Relaxed crystal structures

BaSrZr2O6 (Fm-3m), relaxed in r2SCAN:
{"group": "Fm-3m", "cell": {"a": 8.354}, "sites": [["Sr", "4a", 0, 0, 0], ["Ba", "4b", 0.5, 0.5, 0.5], ["Zr", "8c", 0.25, 0.25, 0.25], ["O", "24d", 0, 0.25, 0.25]]}

BaSrZr2O6 (P4/mmm), relaxed in r2SCAN:
{"group": "P4/mmm", "cell": {"a": 4.176, "c": 8.351}, "sites": [["Sr", "1a", 0, 0, 0], ["Ba", "1b", 0, 0, 0.5], ["Zr", "2h", 0.5, 0.5, 0.2466], ["O", "1c", 0.5, 0.5, 0], ["O", "1d", 0.5, 0.5, 0.5], ["O", "4i", 0, 0.5, 0.2433]]}
